Relaxed surfaces of TaMnGe (P-62m)

Miller indices refer to the conventional cell with roughly a = 6.5 Å, c = 3.6 Å. A slab's termination, or an adsorbate's site, needn't be the most stable one. Unless it was free, the lattice is the bulk crystal's, which may come from another functional.

A (11-21) slab (15 Ge, 15 Mn and 15 Ta atoms, net moment 13.4 μB), relaxed in r2SCAN with the first 15 atoms held:
45
Lattice="7.5084 0 0 -1.213 7.4097 0 0 0 25.7999" pbc="T T F"
Ta 5.811 3.175 10.864
Ta 2.195 6.248 10.864
Ge 3.742 1.48 11.082
Ge 0.856 3.932 11.082
Ge 0.002 0.002 12.295
Mn 4.712 5.547 12.313
Ta 2.885 3.395 12.739
Mn 2.321 0.485 12.904
Mn 0.104 2.369 12.904
Ta 5.111 0.842 13.286
Ta 0.005 5.18 13.286
Ge 5.445 3.484 13.505
Ge 2.559 5.936 13.505
Mn 0.12 0.141 14.736
Ge 1.705 2.006 14.718
Ge 2.983 3.511 7.182
Mn 1.465 1.724 7.593
Mn 5.328 4.125 7.938
Mn 3.21 5.924 7.938
Ta 5.847 6.882 8.254
Ge 6.653 2.075 8.406
Ge 0.973 6.901 8.406
Ta 4.11 1.331 8.534
Ta 0.65 4.272 8.534
Mn 2.999 3.53 9.766
Ge 4.562 5.369 9.971
Ta 1.18 1.389 10.304
Mn 5.945 0.399 10.427
Mn -0.567 5.932 10.427
Ta 4.517 5.316 15.221
Mn 4.008 2.536 15.42
Mn 1.855 4.366 15.42
Ta 6.823 2.83 15.698
Ta 1.691 7.191 15.698
Ge 5.466 0.494 15.834
Ge -0.396 5.474 15.834
Mn 1.773 2.087 17.239
Ta 0.018 0.022 17.465
Ge 3.352 3.945 17.492
Mn 5.71 4.57 17.803
Mn 3.587 6.373 17.803
Ta 4.693 1.684 17.934
Ta 0.903 4.903 17.934
Ge 2.585 0.05 18.465
Ge -0.368 2.559 18.465

A (20-21) slab (30 Ge, 30 Mn and 30 Ta atoms, net moment 24.7 μB), relaxed in r2SCAN with the first 28 atoms held:
90
Lattice="6.6023 0 0 -0.0297 18.3015 0 0 0 26.0543" pbc="T T F"
Ge 3.321 0.209 11.159
Ta 1.344 7.046 11.192
Ge 0.005 9.36 11.159
Ta 4.63 16.196 11.192
Mn 1.671 4.184 11.912
Mn 4.957 13.334 11.912
Ta 1.386 1.329 12.621
Ge 3.287 8.181 12.636
Ta 4.672 10.48 12.621
Ge 6.573 17.332 12.636
Mn 5.77 3.29 13.031
Ge 0.002 5.591 13.014
Ta 3.876 5.601 13.002
Mn 5.752 7.884 13.008
Mn 2.454 12.441 13.031
Ge 3.288 14.742 13.014
Ta 0.56 14.751 13.002
Mn 2.436 17.034 13.008
Ta 4.66 0.689 13.423
Ge 3.321 3.003 13.39
Ta 1.344 9.84 13.423
Ge 0.005 12.154 13.39
Mn 1.671 6.978 14.143
Mn 4.957 16.129 14.143
Ge 0.001 1.825 14.867
Ta 1.386 4.124 14.852
Ge 3.287 10.975 14.867
Ta 4.672 13.275 14.852
Mn 1.649 16.832 7.596
Ge 3.268 2.551 8.043
Ge 0.026 11.694 8.037
Ge 6.528 0.09 8.155
Ge 3.4 9.094 8.357
Mn 2.553 11.483 8.423
Ta 1.425 13.965 8.45
Mn 5.763 2.405 8.519
Ta 4.727 4.773 8.464
Mn 2.555 6.821 8.505
Mn 5.913 16.008 8.506
Ta 4.003 0.016 8.724
Ge 0.047 6.592 8.721
Ta 0.76 9.193 8.743
Ge 3.476 15.66 8.715
Ta 1.42 4.238 9.089
Ta 4.78 13.344 9.088
Mn 1.656 1.324 9.526
Mn 5.005 10.549 9.582
Ta 4.691 7.696 10.317
Ta 1.421 16.81 10.382
Ge 3.282 5.418 10.473
Ge -0.022 14.565 10.481
Mn 5.818 0.422 10.658
Mn 5.779 5.08 10.731
Mn 2.481 9.612 10.703
Mn 2.475 14.252 10.735
Ge 0.031 2.746 10.802
Ta 3.871 2.787 10.774
Ta 0.578 11.93 10.786
Ge 3.308 11.915 10.78
Ta 3.896 8.409 15.222
Ta 0.557 17.553 15.22
Mn 5.816 6.061 15.269
Ge 0.006 8.394 15.273
Mn 5.785 10.705 15.333
Mn 2.485 15.213 15.271
Ge 3.291 17.556 15.253
Mn 2.504 1.577 15.355
Ge 3.332 5.784 15.533
Ge 0.002 14.914 15.558
Ta 4.684 3.481 15.719
Ta 1.377 12.604 15.758
Mn 4.977 0.66 16.531
Mn 1.709 9.772 16.512
Ta 1.495 6.934 16.966
Ta 4.706 16.033 16.961
Ta 0.653 1.977 17.329
Ge 0.2 4.646 17.288
Ta 4.053 11.089 17.296
Ge 3.34 13.683 17.335
Mn 2.655 4.372 17.532
Mn 5.832 13.496 17.503
Ta 1.506 15.551 17.541
Ta 4.754 6.294 17.612
Mn 5.86 8.828 17.648
Mn 2.457 17.961 17.58
Ge 0.08 11.229 17.714
Ge 3.249 2.009 17.795
Ge 3.37 8.553 17.981
Ge -0.027 17.713 17.975
Mn 5.028 3.501 18.517

A (10-11) slab (12 Ge, 12 Mn and 12 Ta atoms, net moment 9.7 μB), relaxed in r2SCAN with the first 14 atoms held:
36
Lattice="6.6023 0 0 3.2863 6.7365 0 0 0 26.746" pbc="T T F"
Mn 9.057 6.461 11.241
Ge 6.608 6.071 11.485
Ta 3.876 1.914 11.979
Ge 6.604 1.901 11.987
Ge 3.287 4.47 12.487
Mn 5.752 4.066 12.74
Ta 4.672 6.644 13.235
Mn 1.671 2.836 13.511
Ta 7.946 5.775 13.78
Mn 5.77 1.622 14.271
Ge 3.321 1.233 14.515
Ta 3.876 3.812 15.009
Ge 6.604 3.799 15.017
Ge 3.287 6.368 15.518
Mn 5.012 6.004 7.479
Ta 1.394 1.977 8.124
Ge 6.59 4.203 8.304
Mn 2.437 4.627 8.369
Ge 6.389 0.116 8.742
Ta 3.773 0.026 9.071
Ge 3.465 2.627 9.38
Mn 5.812 2.262 9.731
Ta 4.666 4.826 10.209
Mn 1.628 0.961 10.415
Ta 7.946 3.87 10.751
Mn 5.765 5.958 15.925
Ta 1.388 1.843 16.262
Mn 8.286 4.698 16.584
Ta 4.651 0.829 16.811
Mn 5.852 3.453 17.312
Ge 3.498 3.066 17.68
Ta 3.925 5.68 17.882
Ge 6.637 5.631 18.354
Mn 2.354 1.035 18.611
Ge 6.465 1.359 18.679
Ta 7.911 3.491 18.896

A (21-31) slab (18 Ge, 18 Mn and 18 Ta atoms, net moment 20.4 μB), relaxed in r2SCAN with the first 23 atoms held:
54
Lattice="7.5084 0 0 0.4899 9.7207 0 0 0 25.6725" pbc="T T F"
Ta 6.29 8.488 10.727
Ta 2.921 0.631 10.813
Ge 5.475 1.418 10.836
Ge 3.407 5.091 11.143
Mn 3.509 7.535 11.143
Ge 1.342 8.765 11.447
Mn 1.823 3.289 11.626
Mn 5.726 5.71 11.613
Ta 1.008 6.151 11.894
Ta 7.503 1.312 12.574
Ta 4.624 3.176 12.66
Ge 7.178 3.963 12.683
Mn 4.722 0.359 12.99
Ge 5.11 7.636 12.99
Ge 2.555 1.589 13.294
Mn 3.526 5.834 13.472
Mn 7.429 8.255 13.46
Ta 2.711 8.696 13.741
Ta 1.698 3.856 14.421
Ta 6.327 5.721 14.506
Ge 1.372 6.508 14.529
Ge 6.323 0.46 14.837
Mn 6.425 2.903 14.837
Ge 0.575 9.695 7.196
Mn 7.486 2.509 7.421
Ge 5.223 3.647 7.709
Mn 2.397 0.728 7.905
Mn 6.521 7.965 7.943
Ta 5.327 0.992 8.34
Ge 4.251 8.545 8.781
Ta 4.718 5.918 8.999
Ta 1.661 7.962 9.027
Mn 1.965 5.099 9.068
Ge 1.622 2.624 9.272
Ge 7.244 6.173 9.502
Mn 0.114 0.713 9.695
Mn 3.962 3.12 9.766
Ta 6.769 3.596 10.098
Ge 4.243 4.081 15.04
Mn 5.225 8.34 15.287
Mn 1.138 1.125 15.357
Ta 3.914 1.479 15.594
Ta 3.495 6.309 16.165
Ta 0.465 8.287 16.278
Ge 3.007 8.869 16.42
Mn 0.769 5.553 16.784
Ge 0.524 3.139 16.879
Mn 2.882 3.744 17.177
Ta 5.591 4.054 17.188
Ge 6.015 6.642 17.226
Mn 6.544 1.246 17.256
Ta 5.326 9.187 17.597
Ta 1.946 1.167 17.809
Ge 4.356 2.015 18.356
